Relaxed crystal structures

BaNiGa3 (I4mm), relaxed in r2SCAN:
{"group": "I4mm", "cell": {"a": 4.425, "c": 10.571}, "sites": [["Ba", "2a", 0, 0, 0], ["Ni", "2a", 0, 0, 0.6361], ["Ga", "2a", 0, 0, 0.3967], ["Ga", "4b", 0, 0.5, 0.2425]]}

BaNi2Ga3 (Cmcm), relaxed in r2SCAN:
{"group": "Cmcm", "cell": {"a": 10.617, "b": 7.78, "c": 5.141}, "sites": [["Ba", "4c", 0, 0.1471, 0.25], ["Ni", "8e", 0.305, 0, 0], ["Ga", "4c", 0, 0.5718, 0.25], ["Ga", "8g", 0.2972, 0.2751, 0.25]]}

BaNiGa2 (Cmcm), relaxed in r2SCAN:
{"group": "Cmcm", "cell": {"a": 4.079, "b": 12.106, "c": 7.101}, "sites": [["Ba", "4c", 0, 0.4585, 0.25], ["Ni", "4c", 0, 0.7249, 0.25], ["Ga", "8f", 0, 0.1873, 0.062]]}

SrNiGa2 (Cmcm), relaxed in r2SCAN:
{"group": "Cmcm", "cell": {"a": 4.032, "b": 11.24, "c": 7.081}, "sites": [["Sr", "4c", 0, 0.4533, 0.25], ["Ni", "4c", 0, 0.723, 0.25], ["Ga", "8f", 0, 0.1793, 0.0605]]}

Ba2Ni2Ga3Ge (Cm), relaxed in r2SCAN:
{"group": "Cm", "cell": {"a": 12.265, "b": 4.065, "c": 7.001, "beta": 90.27}, "sites": [["Ba", "2a", 0.456, 0, 0.25], ["Ba", "2a", 0.5471, 0, 0.7557], ["Ni", "2a", 0.7227, 0, 0.2432], ["Ni", "2a", 0.2761, 0, 0.7539], ["Ge", "2a", 0.1848, 0, 0.0632], ["Ga", "2a", 0.1862, 0, 0.4391], ["Ga", "2a", 0.8127, 0, 0.56], ["Ga", "2a", 0.8207, 0, 0.9365]]}

Ba2Ni2Ga3Si (Cm), relaxed in r2SCAN:
{"group": "Cm", "cell": {"a": 12.299, "b": 4.026, "c": 6.943, "beta": 90.41}, "sites": [["Ba", "2a", 0.456, 0, 0.25], ["Ba", "2a", 0.5461, 0, 0.7575], ["Ni", "2a", 0.7185, 0, 0.2351], ["Ni", "2a", 0.2706, 0, 0.7568], ["Si", "2a", 0.1922, 0, 0.0646], ["Ga", "2a", 0.1842, 0, 0.4342], ["Ga", "2a", 0.8103, 0, 0.5571], ["Ga", "2a", 0.8193, 0, 0.9361]]}

Ba2Ni2Ga3Al (Cm), relaxed in r2SCAN:
{"group": "Cm", "cell": {"a": 12.116, "b": 4.105, "c": 7.114, "beta": 89.92}, "sites": [["Ba", "2a", 0.4585, 0, 0.25], ["Ba", "2a", 0.5372, 0, 0.7449], ["Ni", "2a", 0.7225, 0, 0.2473], ["Ni", "2a", 0.2732, 0, 0.7482], ["Al", "2a", 0.1924, 0, 0.0628], ["Ga", "2a", 0.187, 0, 0.4369], ["Ga", "2a", 0.8089, 0, 0.5601], ["Ga", "2a", 0.809, 0, 0.9346]]}
